Relaxed point defects in Hg3ZnS4 (P-43m)

Each is one defect in a periodic cell, named by the atoms that it adds and removes. Nearby atoms may have rearranged, and its site needn't be the most stable one. Unless it was free, the lattice is the bulk crystal's, which may come from another functional.

One interstitial Ag atom (AgHg24S32Zn8), relaxed in r2SCAN+rVV10 with the lattice free:
65
Lattice="11.6119 -0.0006 0 -0.0007 11.511 0 0 0 11.654" pbc="T T T"
S 1.126 1.514 1.249
S 4.693 10.006 1.249
Ag 2.91 0.004 1.322
S 7.235 1.32 1.252
S 4.408 4.439 1.263
S 1.411 7.081 1.263
S 10.196 10.199 1.252
S 10.288 4.411 1.371
S 7.143 7.108 1.371
Hg 5.914 2.944 2.628
Hg 11.517 8.575 2.628
Hg 8.716 0.004 2.877
Hg 2.909 5.76 2.863
Hg 8.715 5.759 2.88
Hg 11.528 2.939 3.069
Hg 5.903 8.58 3.069
Hg 2.91 0.004 4.103
S 7.138 4.382 4.367
S 10.293 7.137 4.367
S 10.216 1.317 4.483
S 4.632 1.551 4.528
S 1.399 4.445 4.458
S 4.42 7.075 4.458
S 1.187 9.968 4.528
S 7.215 10.202 4.483
Hg 8.664 2.915 5.792
Zn 5.821 5.725 5.766
Zn 11.61 5.794 5.766
Hg 8.767 8.604 5.792
Zn 5.887 0.043 5.858
Zn 11.543 11.476 5.858
Hg 2.896 3.024 5.966
Hg 2.923 8.495 5.966
S 1.377 1.33 7.125
S 10.236 4.442 7.099
S 7.195 7.077 7.099
S 4.442 10.19 7.125
S 7.179 1.402 7.212
S 4.513 4.443 7.231
S 1.306 7.076 7.231
S 10.252 10.117 7.212
Hg 11.583 2.9 8.612
Hg 5.848 8.619 8.612
Hg 2.91 0.004 8.713
Hg 8.716 0.004 8.664
Hg 2.909 5.76 8.747
Hg 8.715 5.759 8.697
Hg 5.835 2.889 8.809
Hg 11.596 8.63 8.809
S 10.23 1.385 10.158
S 1.321 4.407 10.192
S 4.498 7.113 10.192
S 7.201 10.134 10.158
S 4.44 1.338 10.282
S 7.202 4.438 10.291
S 10.229 7.081 10.291
S 1.379 10.182 10.282
Zn 11.538 0.05 11.538
Zn 5.893 11.469 11.538
Hg 2.839 2.916 11.582
Hg 8.799 2.92 11.602
Zn 0.004 5.728 11.606
Zn 5.815 5.791 11.606
Hg 2.98 8.603 11.583
Hg 8.632 8.599 11.602

One interstitial H atom (HHg18S24Zn6, charge +1), relaxed in r2SCAN+rVV10:
49
Lattice="-5.7574 -5.7574 5.7574 -5.7574 5.7574 5.7574 -5.7574 0 -11.5148" pbc="T T T"
S -7.162 1.321 -7.12
Hg -8.588 -2.784 -5.899
Zn -5.789 0.025 -5.727
Hg -8.726 2.85 -5.713
S -10.044 -4.603 -4.602
S -7.145 -1.343 -4.408
S -10.221 1.332 -4.378
S -4.47 1.364 -4.379
H -10.985 -3.841 -3.997
Hg -8.625 0.043 -2.902
Hg -2.924 -0.021 -2.899
Hg -11.588 2.882 -2.887
Hg -5.788 -2.824 -2.847
Hg -11.87 -2.435 -2.363
S -12.897 1.305 -1.367
S -7.136 1.378 -1.356
S -4.434 -1.327 -1.333
S -10.252 4.385 -1.316
S -10.087 -1.231 -1.206
Zn -5.808 0.01 -0.022
Hg -8.676 2.852 0.014
Hg -8.63 -2.946 0.083
Zn -11.536 0.087 0.098
S -12.923 -1.337 1.339
S -7.13 -1.333 1.349
S -4.464 1.351 1.322
S -7.151 4.416 1.332
S -10.19 1.394 1.43
Hg -2.92 0.005 2.778
Hg -5.865 2.828 2.837
Hg -5.794 -2.87 2.871
Hg -11.542 -2.821 2.896
Hg -8.661 -0.032 2.888
Hg -14.357 -0.133 3.055
S -4.409 4.326 4.313
S -7.124 -4.429 4.374
S -10.171 -1.354 4.439
S -4.43 -1.32 4.372
S -7.135 1.318 4.427
S -12.874 1.362 4.419
Zn -5.799 5.633 5.604
Hg -8.655 -2.939 5.741
Hg -8.667 2.865 5.724
Zn -11.53 -0.008 5.764
Zn -5.765 -0.012 5.762
S -7.099 -1.405 7.101
S -10.202 1.368 7.094
S -7.124 4.402 7.068
Hg -8.697 0.009 8.566

One interstitial H atom (HHg18S24Zn6, charge -1), relaxed in r2SCAN+rVV10:
49
Lattice="-5.7574 -5.7574 5.7574 -5.7574 5.7574 5.7574 -5.7574 0 -11.5148" pbc="T T T"
Hg -8.556 0.068 -8.692
S -7.11 1.406 -7.096
Hg -8.66 -2.854 -5.821
Zn -5.797 -0.011 -5.771
Hg -8.624 2.932 -5.719
S -10.351 -4.368 -4.789
S -4.512 1.444 -4.459
S -12.771 -1.379 -4.391
S -7.154 -1.344 -4.395
S -10.164 1.368 -4.407
Hg -2.948 0.02 -3.102
Hg -11.301 -2.992 -2.901
Hg -5.781 -2.844 -2.874
Hg -11.479 2.974 -2.922
Hg -14.22 -0.064 -2.798
Hg -8.685 -0.005 -2.842
H -9.5 -4.201 -2.059
S -4.361 -1.271 -1.399
S -7.094 1.362 -1.377
S -10.205 -1.317 -1.274
S -12.79 1.405 -1.334
S -10.195 4.395 -1.312
Hg -8.579 -2.948 -0.117
Hg -8.657 2.875 -0.061
Zn -5.728 0.022 -0.03
Zn -11.537 0.044 0.079
S -7.088 -1.32 1.299
S -1.349 -1.32 1.264
S -4.374 1.38 1.301
S -7.067 4.391 1.312
S -10.141 1.373 1.387
S -12.973 -1.209 1.47
Hg -5.715 -2.804 2.85
Hg -5.771 2.831 2.849
Hg -11.521 -2.773 2.92
Hg -8.595 -0.014 2.852
Hg -14.392 0.279 2.886
S -7.197 -4.391 4.191
S -4.38 -1.242 4.345
S -4.396 4.37 4.338
S -10.077 -1.348 4.445
S -7.118 1.366 4.421
S -12.52 1.408 4.624
Zn -5.874 5.745 5.501
Hg -8.707 2.895 5.729
Hg -8.505 -2.895 5.758
Zn -5.751 0.016 5.75
Zn -11.299 -0.007 5.911
S -9.999 1.354 7.265

One interstitial H atom (HHg18S24Zn6, atomic moments summing to 0.7 μB), loosely relaxed in r2SCAN+rVV10:
49
Lattice="-5.7574 -5.7574 5.7574 -5.7574 5.7574 5.7574 -5.7574 0 -11.5148" pbc="T T T"
S -7.149 1.262 -7.095
Hg -8.583 -2.78 -5.881
Hg -8.692 2.833 -5.751
Zn -5.776 -0.001 -5.714
S -10.062 -4.599 -4.587
S -7.136 -1.347 -4.381
S -10.222 1.34 -4.398
S -4.452 1.353 -4.377
H -10.94 -3.867 -3.915
Hg -8.658 0.035 -2.9
Hg -2.925 -0.044 -2.894
Hg -11.581 2.876 -2.887
Hg -5.799 -2.837 -2.831
Hg -11.895 -2.434 -2.411
S -12.891 1.306 -1.356
S -7.123 1.376 -1.365
S -4.434 -1.328 -1.317
S -10.235 4.376 -1.314
S -10.076 -1.208 -1.188
Zn -5.808 0.016 -0.015
Hg -8.669 2.836 0
Hg -8.651 -2.915 0.061
Zn -11.523 0.092 0.102
S -12.915 -1.33 1.33
S -4.453 1.344 1.319
S -7.151 4.419 1.319
S -7.114 -1.336 1.358
S -10.181 1.403 1.44
Hg -2.913 0.004 2.816
Hg -5.827 2.857 2.826
Hg -5.781 -2.885 2.877
Hg -11.554 -2.83 2.87
Hg -8.659 -0.049 2.886
Hg -14.365 -0.122 3.027
S -4.426 4.354 4.341
S -7.143 -4.43 4.369
S -10.198 -1.345 4.418
S -4.448 -1.334 4.377
S -12.889 1.359 4.434
S -7.139 1.352 4.384
Zn -5.836 5.653 5.627
Hg -8.663 -2.921 5.746
Zn -5.775 0.025 5.72
Hg -8.669 2.852 5.74
Zn -11.536 0.001 5.762
S -7.128 -1.347 7.019
S -10.201 1.356 7.1
S -7.137 4.393 7.07
Hg -8.673 -0.019 8.582

One interstitial Na atom (Hg18NaS24Zn6, charge -1), loosely relaxed in r2SCAN+rVV10:
49
Lattice="-5.7574 -5.7574 5.7574 -5.7574 5.7574 5.7574 -5.7574 0 -11.5148" pbc="T T T"
S -7.128 1.341 -7.215
Hg -8.864 -2.463 -5.996
Zn -5.842 -0.009 -5.825
Hg -8.649 2.751 -5.756
Zn -11.45 -5.73 -5.672
S -9.951 -4.415 -4.476
S -7.142 -1.401 -4.517
S -4.453 1.344 -4.501
S -10.148 1.222 -4.414
S -12.738 4.34 -4.364
Hg -11.524 -3.032 -3.111
Hg -3.119 -0.081 -2.89
Hg -11.564 2.66 -2.9
Hg -8.49 -0.12 -2.826
S -10.152 -1.544 -1.548
S -7.109 1.391 -1.38
S -15.89 -1.333 -1.266
S -12.97 1.302 -1.306
S -10.29 4.225 -1.266
S -3.782 -0.556 -0.545
Zn -11.502 -0.262 -0.254
Hg -8.579 -3.008 -0.162
Zn -5.833 0.156 0.117
Hg -8.677 2.757 0.196
S -10.185 1.017 1.128
S -12.944 -1.356 1.302
S -7.173 -1.364 1.255
S -7.214 4.426 1.373
S -4.599 1.632 1.556
Na -12.781 1.665 1.58
Hg -2.849 0.093 2.562
Hg -5.872 -2.97 2.696
Hg -11.53 -2.841 2.779
Hg -8.72 -0.069 2.864
Hg -14.549 -0.203 3.127
Hg -10.731 3.269 3.104
Hg -5.973 3.059 3.152
S -4.594 -1.192 4.117
S -12.811 1.251 4.302
S -6.987 -4.417 4.376
S -10.189 -1.453 4.417
S -7.277 1.335 4.449
Hg -8.655 -3.09 5.69
Zn -11.571 -0.088 5.712
Zn -5.826 0.014 5.719
Hg -8.891 2.899 5.684
S -7.141 -1.408 7.022
S -10.186 1.224 7.069
Hg -8.612 -0.126 8.611

One interstitial Be atom (BeHg18S24Zn6, charge +2), relaxed in r2SCAN+rVV10:
49
Lattice="-5.7574 -5.7574 5.7574 -5.7574 5.7574 5.7574 -5.7574 0 -11.5148" pbc="T T T"
S -7.062 1.27 -7.201
Hg -8.639 -2.627 -5.761
Hg -8.638 2.576 -5.761
Zn -5.779 0.009 -5.731
S -9.978 -4.533 -4.511
S -4.424 1.411 -4.467
S -7.08 -1.311 -4.346
S -10.205 1.265 -4.316
Hg -11.429 2.978 -2.979
Hg -2.963 0.033 -2.894
Hg -11.578 -2.796 -2.799
Hg -8.591 -0.021 -2.784
S -4.462 -1.315 -1.375
S -10.151 -1.362 -1.322
S -7.112 1.407 -1.336
S -15.715 -1.255 -1.244
S -13.052 1.224 -1.242
S -10.237 4.299 -1.235
Hg -8.558 -2.825 0.029
Be -14.387 -0.012 -0.001
Zn -11.478 -0.009 0.014
Zn -5.76 0.045 0.001
Zn -0.034 -0.008 -0.01
Hg -8.584 2.859 0.123
S -13.074 -1.258 1.24
S -4.398 1.406 1.327
S -7.054 -1.322 1.371
S -10.147 1.311 1.37
S -7.094 4.475 1.393
Hg -2.918 -0.015 2.783
Hg -5.866 2.826 2.805
Hg -5.776 -2.927 2.89
Hg -8.541 0.032 2.89
Hg -11.483 2.833 2.855
Hg -11.38 -2.938 2.953
Hg -14.437 -0.069 3.165
S -4.435 -1.308 4.339
S -7.116 -4.445 4.383
S -10.172 -1.278 4.364
S -12.853 1.37 4.426
S -7.079 1.413 4.46
Hg -8.679 -2.898 5.628
Zn -5.738 0.005 5.732
Hg -8.71 2.933 5.707
Zn -11.514 0.018 5.757
S -7.035 -1.458 6.995
S -10.166 1.37 7.08
S -7.126 4.394 7.076
Hg -8.58 -0.057 8.353

One interstitial Be atom (BeHg18S24Zn6), relaxed in r2SCAN+rVV10:
49
Lattice="-5.7574 -5.7574 5.7574 -5.7574 5.7574 5.7574 -5.7574 0 -11.5148" pbc="T T T"
Hg -8.55 0.205 -8.594
S -6.967 1.519 -7.186
Zn -5.873 0.083 -5.759
Hg -8.731 -2.719 -5.689
Hg -8.648 2.368 -5.627
S -4.406 1.356 -4.45
S -12.823 -1.407 -4.438
S -7.201 -1.223 -4.342
S -10.333 1.248 -4.226
Hg -10.88 -2.965 -3.142
Hg -11.441 3.084 -2.98
Hg -2.92 -0.019 -2.919
Hg -5.912 -2.772 -2.8
Hg -8.752 -0.128 -2.65
S -7.123 1.424 -1.382
S -7.199 -4.359 -1.297
S -15.7 -1.387 -1.329
S -4.465 -1.256 -1.338
S -12.947 1.253 -1.243
S -10.269 4.321 -1.168
S -10.282 -1.201 -1.063
Be -14.101 -0.214 -0.17
Hg -8.661 -2.726 0.012
Zn -5.822 0.058 0.002
Hg -8.527 2.835 0.132
Zn -11.405 0.218 0.268
S -15.468 0.805 0.921
S -12.952 -1.317 1.3
S -1.42 -1.303 1.328
S -4.378 1.346 1.281
S -7.066 -1.308 1.408
S -7.042 4.458 1.392
S -10.12 1.537 1.595
Hg -5.573 2.907 2.841
Hg -11.341 -2.916 2.897
Hg -8.508 0.044 2.948
Hg -5.743 -2.856 3.033
Hg -14.458 -0.133 3.138
S -7.139 -4.432 4.398
S -10.199 -1.253 4.375
S -4.396 -1.211 4.391
S -7.047 1.5 4.422
Zn -5.806 5.633 5.62
Zn -5.855 0.01 5.748
Hg -8.701 2.929 5.699
Hg -8.643 -2.807 5.751
Zn -11.542 0.071 5.751
S -10.25 1.474 7.09
Hg -8.592 0.056 8.301

One interstitial Be atom (BeHg18S24Zn6, charge +1, atomic moments summing to 0.7 μB), relaxed in r2SCAN+rVV10:
49
Lattice="-5.7574 -5.7574 5.7574 -5.7574 5.7574 5.7574 -5.7574 0 -11.5148" pbc="T T T"
S -7.037 1.283 -7.204
Hg -8.638 -2.637 -5.768
Hg -8.641 2.564 -5.763
Zn -5.782 0.01 -5.73
S -9.963 -4.587 -4.552
S -4.429 1.411 -4.463
S -7.098 -1.294 -4.338
S -10.228 1.26 -4.309
Hg -11.459 2.968 -2.965
Hg -11.482 -2.854 -2.872
Hg -2.975 0.017 -2.902
Hg -8.621 -0.003 -2.765
S -4.476 -1.309 -1.371
S -10.15 -1.361 -1.303
S -7.1 1.413 -1.341
S -15.733 -1.25 -1.237
S -13.049 1.2 -1.222
S -10.245 4.283 -1.215
Hg -8.56 -2.816 0.039
Be -14.371 -0.011 -0.011
Zn -11.447 0.01 0.023
Zn -0.072 -0.003 -0.024
Zn -5.767 0.05 0.003
Hg -8.569 2.855 0.129
S -13.053 -1.253 1.231
S -4.41 1.401 1.328
S -7.048 -1.317 1.375
S -10.132 1.32 1.392
S -7.083 4.476 1.398
Hg -2.889 0.02 2.792
Hg -11.526 2.837 2.847
Hg -11.415 -2.899 2.908
Hg -5.739 -2.928 2.906
Hg -8.529 0.023 2.908
Hg -5.801 2.876 2.851
Hg -14.436 -0.114 3.159
S -4.427 -1.293 4.333
S -7.141 -4.435 4.37
S -10.195 -1.271 4.36
S -12.872 1.372 4.427
S -7.071 1.422 4.454
Hg -8.698 -2.888 5.639
Zn -5.751 0 5.73
Hg -8.723 2.925 5.696
Zn -11.525 0.036 5.76
S -7.032 -1.473 6.982
S -10.163 1.368 7.084
S -7.147 4.395 7.06
Hg -8.568 -0.085 8.361

One interstitial F atom (FHg18S24Zn6, charge +1), loosely relaxed in r2SCAN+rVV10:
49
Lattice="-5.7574 -5.7574 5.7574 -5.7574 5.7574 5.7574 -5.7574 0 -11.5148" pbc="T T T"
S -7.128 1.368 -7.147
Hg -9.186 2.391 -6.21
Hg -8.687 -2.865 -5.794
Zn -5.807 0.022 -5.758
S -4.389 1.348 -4.463
S -10.163 -4.407 -4.406
S -7.127 -1.349 -4.443
S -10.273 1.245 -4.322
Hg -11.572 -2.838 -2.934
Hg -5.704 -2.816 -2.942
Hg -8.612 -0.075 -2.872
Hg -5.701 2.753 -2.872
Hg -11.591 2.911 -2.907
Hg -14.336 -0.032 -2.801
Hg -2.86 0.04 -2.85
S -10.208 -1.337 -1.352
S -4.411 -1.294 -1.359
S -7.137 1.351 -1.364
S -10.226 4.446 -1.384
S -7.026 -4.248 -1.285
S -12.846 1.373 -1.312
Hg -8.573 3.021 -0.113
Zn -5.766 0.027 -0.001
Zn -11.297 0.213 -0.028
Hg -8.65 -2.768 0.053
F -13.74 -1.387 0.523
S -4.422 1.369 1.335
S -7.12 4.529 1.29
S -7.082 -1.312 1.373
S -9.992 1.492 1.359
S -12.569 -0.925 1.637
Hg -5.894 2.889 2.726
Hg -5.732 -2.898 2.839
Hg -2.897 -0.047 2.813
Hg -8.588 0.02 2.91
Hg -14.519 0.32 3.158
S -10.212 -1.301 4.348
S -4.507 4.4 4.315
S -7.082 -4.377 4.413
S -4.433 -1.327 4.39
S -7.084 1.389 4.411
Hg -8.704 -2.885 5.682
Hg -8.681 2.881 5.706
Zn -5.832 -0.051 5.758
Zn -11.458 0.083 5.763
Zn -5.76 5.749 5.76
S -7.196 -1.372 7.072
S -10.088 1.346 7.142
S -7.127 4.408 7.06

One interstitial F atom (FHg36S48Zn12, charge -1), relaxed in r2SCAN+rVV10:
97
Lattice="5.7574 11.5148 5.7574 5.7574 5.7574 -11.5148 -5.7574 11.5148 -5.7574" pbc="T T T"
S 1.283 18.609 -15.943
Hg 0.009 14.414 -14.384
S 1.334 15.952 -12.863
S 4.402 24.379 -12.851
S 4.408 12.847 -12.843
S 4.429 18.606 -12.811
Hg 2.893 8.653 -11.504
Zn 5.74 11.501 -11.49
Hg 2.874 14.419 -11.541
Zn -0.019 17.295 -11.525
Zn 5.753 17.264 -11.501
Hg 2.892 20.137 -11.548
Zn 5.737 23.018 -11.509
S 1.37 12.856 -10.202
S 7.098 12.864 -10.169
S -1.361 15.948 -10.183
S 4.408 15.915 -10.155
S 1.343 18.623 -10.175
S 4.387 21.684 -10.155
S 7.072 24.366 -10.164
S 4.377 10.191 -10.127
Hg 5.766 8.626 -8.653
Hg 0.037 14.428 -8.694
Hg 2.879 17.294 -8.65
Hg 2.881 5.793 -8.629
Hg 0.046 8.711 -8.565
Hg 2.8 11.49 -8.569
Hg 5.762 14.397 -8.635
Hg 5.76 20.159 -8.65
Hg 2.873 23.051 -8.63
S -1.364 12.891 -7.27
S 4.382 7.144 -7.084
S 7.111 10.168 -7.112
S 4.432 12.851 -7.125
S 1.355 15.941 -7.114
S 7.108 15.937 -7.102
S 4.425 18.618 -7.114
S 10.157 18.624 -7.11
S 1.349 21.682 -7.107
S 7.111 21.68 -7.119
S 4.41 24.381 -7.102
S 1.237 10.281 -6.997
Hg 2.876 2.882 -5.754
Hg 2.805 8.709 -5.802
Zn 5.761 11.508 -5.764
Hg -2.85 14.364 -5.782
Hg 2.931 14.429 -5.792
Hg 8.627 14.393 -5.755
Zn -0.004 17.288 -5.76
Zn 11.485 17.265 -5.751
Hg 2.894 20.152 -5.767
Zn 5.761 23.025 -5.768
Zn 5.781 17.3 -5.745
Zn -0.231 11.744 -5.533
S 1.365 7.083 -4.428
S -1.378 10.011 -4.386
S 4.422 10.152 -4.422
F -1.409 12.924 -4.357
S 1.505 12.895 -4.397
S 7.093 12.864 -4.409
S 10.138 15.917 -4.398
S -1.339 15.984 -4.424
S 4.433 15.953 -4.41
S 1.356 18.636 -4.421
S 7.099 18.661 -4.389
S 4.422 21.664 -4.429
Hg 0.01 2.895 -2.863
Hg -2.878 5.782 -2.884
Hg 2.868 5.756 -2.864
Hg 0.03 8.59 -2.859
Hg 5.761 8.638 -2.891
Hg -2.852 11.51 -2.912
Hg 2.919 11.5 -2.857
Hg 0.014 14.371 -2.917
Hg 5.749 14.4 -2.877
Hg -2.869 17.263 -2.894
Hg 2.864 17.272 -2.882
Hg -0.004 20.139 -2.874
Hg 2.852 23.013 -2.924
S 4.415 7.117 -1.36
S 1.331 15.936 -1.351
S 7.107 15.925 -1.355
S 4.42 18.602 -1.375
S 1.335 21.682 -1.353
S 1.338 4.417 -1.327
S 1.354 10.164 -1.344
S 4.423 12.87 -1.326
Hg 2.875 8.624 -0.002
Zn 5.748 11.501 0.004
Hg 2.864 14.413 -0.017
Zn 5.749 17.266 -0.003
Hg 2.851 20.106 -0.034
S 1.356 12.863 1.345
S 7.077 12.87 1.331
S 4.403 10.156 1.352
S 4.403 15.924 1.35
Hg 2.881 11.53 2.875

One interstitial F atom (FHg36S48Zn12, atomic moments summing to 0.8 μB), relaxed in r2SCAN+rVV10:
97
Lattice="5.7574 11.5148 5.7574 5.7574 5.7574 -11.5148 -5.7574 11.5148 -5.7574" pbc="T T T"
S 1.344 18.632 -15.926
Hg 2.866 17.347 -14.35
S 4.409 12.846 -12.853
S 1.347 15.913 -12.87
S 4.43 18.65 -12.84
Zn 5.748 11.498 -11.515
Hg 2.885 14.398 -11.53
Zn 0.006 17.251 -11.526
Hg 2.888 20.175 -11.503
S 4.405 10.155 -10.175
S 1.353 12.873 -10.175
S -1.355 15.928 -10.18
S 4.411 15.927 -10.174
S 1.345 18.619 -10.183
S 4.41 21.692 -10.149
Hg 2.931 11.589 -8.651
Hg 0.057 14.46 -8.65
Hg 5.783 25.913 -8.684
Hg 2.836 5.799 -8.619
Hg 5.748 8.642 -8.636
Hg 0.045 8.677 -8.606
Hg -2.836 11.582 -8.607
Hg 8.63 11.563 -8.624
Hg 5.773 14.422 -8.638
Hg 2.896 17.316 -8.649
Hg 0.014 20.151 -8.626
Hg 5.769 20.155 -8.629
Hg 2.868 23.06 -8.62
F -1.412 10.097 -7.177
S 4.427 7.086 -7.111
S 1.52 10.143 -7.13
S 7.112 10.166 -7.113
S 4.442 12.894 -7.092
S -1.357 13.025 -7.119
S 7.14 15.928 -7.118
S 1.39 15.954 -7.095
S 4.423 18.621 -7.105
S 10.15 18.64 -7.087
S 1.36 21.674 -7.105
S 7.134 21.701 -7.137
S 4.437 24.393 -7.13
Zn -0.241 11.262 -5.994
Zn 5.764 11.506 -5.763
Zn 5.749 17.231 -5.774
Zn 5.766 23.023 -5.786
Hg 2.94 8.618 -5.713
Hg -2.846 8.675 -5.746
Hg 2.81 14.327 -5.705
Hg 8.655 14.392 -5.748
Hg -2.891 14.461 -5.713
Zn 0.007 17.267 -5.746
Zn 11.484 17.269 -5.749
Hg 2.911 20.17 -5.715
Hg 8.592 20.157 -5.743
Hg 2.896 25.871 -5.745
S 1.23 12.748 -4.53
S 4.435 21.708 -4.456
S 1.351 7.095 -4.416
S 4.431 10.181 -4.381
S 7.106 12.868 -4.413
S -1.335 15.949 -4.371
S 4.376 15.895 -4.434
S 10.141 15.942 -4.383
S 1.356 18.627 -4.406
S 7.07 18.604 -4.421
S -1.376 10.138 -4.246
Hg 2.821 11.599 -2.951
Hg 0.029 2.842 -2.87
Hg -2.856 5.796 -2.924
Hg 2.886 5.773 -2.882
Hg 0.058 14.328 -2.949
Hg 5.743 14.412 -2.888
Hg 2.912 17.318 -2.864
Hg 0.049 20.179 -2.854
Hg 0.052 8.615 -2.832
S 1.339 4.421 -1.362
S 4.39 12.851 -1.376
S 1.337 15.901 -1.394
S 4.421 7.096 -1.346
S 1.387 10.179 -1.343
S 7.122 15.889 -1.344
S -1.336 18.624 -1.344
S 4.441 18.563 -1.329
S 1.304 21.718 -1.33
Hg 2.893 8.632 0.002
Zn 0.011 11.505 -0.011
Zn 5.735 11.498 -0.022
Hg 2.876 14.412 -0.026
Zn 0.005 17.243 -0.021
Zn 5.761 17.226 0.004
S 1.338 7.104 1.338
S 7.095 12.834 1.328
S 1.35 12.871 1.337
S 1.352 18.609 1.308
S 4.411 10.158 1.352
S 4.418 15.887 1.361
Hg 2.902 11.556 2.857

One interstitial Cl atom (ClHg18S24Zn6, charge -1), loosely relaxed in r2SCAN+rVV10:
49
Lattice="-5.7574 -5.7574 5.7574 -5.7574 5.7574 5.7574 -5.7574 0 -11.5148" pbc="T T T"
Hg -8.542 -0.04 -8.608
S -7.073 1.455 -7.195
Zn -5.665 0.168 -5.869
Hg -8.775 -2.871 -5.73
Hg -8.611 2.864 -5.73
S -10.41 -4.609 -4.601
S -6.979 -1.133 -4.606
S -12.854 -1.313 -4.414
S -10.176 1.365 -4.399
Hg -2.972 -0.032 -3.022
Cl -8.61 -2.962 -2.912
Hg -11.431 -2.794 -2.923
Hg -5.825 -2.792 -2.851
Hg -8.604 -0.031 -2.908
Hg -11.509 2.915 -2.884
Hg -14.301 -0.033 -2.737
S -10.137 4.444 -1.381
S -4.425 -1.312 -1.345
S -7.101 1.363 -1.349
S -12.892 1.462 -1.288
S -10.258 -1.142 -1.194
Hg -8.507 -2.842 -0.047
Zn -5.733 0.056 0.005
Hg -8.674 2.861 -0.027
Zn -11.582 0.133 0.096
S -10.124 -4.279 1.295
S -12.884 -1.318 1.376
S -7.067 -1.287 1.365
S -4.328 1.316 1.353
S -10.2 1.433 1.434
S -7.109 4.289 1.414
Hg -5.754 -2.876 2.879
Hg -11.521 -2.849 2.891
Hg -14.38 0.039 2.884
Hg -8.719 -0.04 2.86
Hg -5.749 2.732 2.879
S -7.165 -4.481 4.273
S -4.444 -1.289 4.401
S -7.177 1.319 4.408
S -4.415 4.301 4.353
S -10.088 -1.441 4.468
S -12.638 1.165 4.624
Zn -5.9 5.595 5.599
Hg -8.783 2.788 5.737
Hg -8.5 -2.959 5.766
Zn -5.782 0.053 5.761
Zn -11.394 -0.164 5.926
S -7.201 4.301 7.048
S -10.113 1.271 7.244

One interstitial Cl atom (ClHg18S24Zn6, charge +1), loosely relaxed in r2SCAN+rVV10:
49
Lattice="-5.7574 -5.7574 5.7574 -5.7574 5.7574 5.7574 -5.7574 0 -11.5148" pbc="T T T"
S -7.142 1.321 -7.194
S -10.15 -1.364 -7.119
Hg -8.24 -2.525 -5.946
Zn -5.699 0.114 -5.823
Hg -8.663 2.806 -5.769
Cl -11.002 -4.152 -5.241
S -12.871 -1.359 -4.382
S -10.179 1.306 -4.425
S -6.934 -1.17 -4.334
S -9.563 -3.744 -3.804
Hg -3.109 -0.122 -3.103
Hg -8.631 0.037 -2.886
Hg -11.535 2.795 -2.916
Hg -5.822 -2.888 -2.789
Hg -11.687 -2.529 -2.473
S -12.927 1.313 -1.356
S -7.09 1.365 -1.354
S -10.237 4.374 -1.377
S -4.408 -1.361 -1.337
S -10.08 -1.16 -1.178
Hg -8.505 -2.814 0.009
Zn -5.745 0.005 -0.023
Hg -8.672 2.838 -0.041
Zn -11.55 0.105 0.097
S -10.168 -4.273 1.255
S -12.883 -1.385 1.299
S -4.4 1.369 1.278
S -7.145 4.363 1.319
S -7.048 -1.303 1.392
S -10.201 1.429 1.409
Hg -8.693 -0.02 2.83
Hg -2.949 0 2.777
Hg -5.83 2.772 2.803
Hg -11.504 -2.862 2.897
Hg -5.781 -2.915 2.923
Hg -14.364 -0.218 2.912
S -7.3 -4.514 4.218
S -4.425 4.294 4.325
S -10.161 -1.346 4.416
S -12.894 1.301 4.425
S -7.122 1.283 4.392
Zn -6.168 5.308 5.354
Hg -8.586 -2.884 5.724
Hg -8.716 2.738 5.702
Zn -11.544 -0.045 5.761
Zn -5.765 -0.038 5.753
S -10.245 1.324 7.113
S -7.201 4.287 7.093
Hg -8.717 0.004 8.593

One interstitial Cl atom (ClHg18S24Zn6, atomic moments summing to 0.7 μB), loosely relaxed in r2SCAN+rVV10:
49
Lattice="-5.7574 -5.7574 5.7574 -5.7574 5.7574 5.7574 -5.7574 0 -11.5148" pbc="T T T"
S -7.161 1.345 -7.239
Hg -8.4 -2.637 -5.854
Zn -5.709 0.143 -5.892
Hg -8.647 2.821 -5.772
Cl -11.006 -4.224 -5.245
S -12.855 -1.363 -4.377
S -6.918 -1.134 -4.403
S -10.171 1.31 -4.427
S -9.193 -3.522 -3.471
Hg -3.198 -0.135 -3.191
Hg -8.632 -0.038 -2.895
Hg -11.56 2.802 -2.938
Hg -5.952 -2.878 -2.789
Hg -11.548 -2.662 -2.612
S -4.447 -1.364 -1.369
S -7.1 1.353 -1.367
S -10.227 4.378 -1.407
S -12.923 1.339 -1.34
S -10.114 -1.137 -1.16
Hg -8.687 2.825 -0.06
Hg -8.479 -2.789 -0.044
Zn -5.733 0.025 -0.024
Zn -11.558 0.126 0.109
S -10.199 -4.229 1.195
S -12.903 -1.358 1.321
S -4.384 1.387 1.27
S -7.154 4.333 1.328
S -7.036 -1.287 1.395
S -10.226 1.462 1.432
Hg -8.726 -0.032 2.812
Hg -2.954 -0.042 2.757
Hg -5.842 2.745 2.818
Hg -11.519 -2.857 2.9
Hg -14.417 -0.123 2.882
Hg -5.822 -2.942 2.959
S -7.41 -4.559 4.097
S -4.459 4.28 4.331
S -10.137 -1.38 4.434
S -4.412 -1.353 4.387
S -7.154 1.272 4.396
S -12.797 1.257 4.545
Zn -6.148 5.426 5.37
Hg -8.497 -2.919 5.699
Hg -8.755 2.761 5.679
Zn -11.464 -0.087 5.846
Zn -5.774 -0.026 5.755
S -7.21 4.284 7.052
S -10.192 1.32 7.173
Hg -8.683 -0.053 8.646
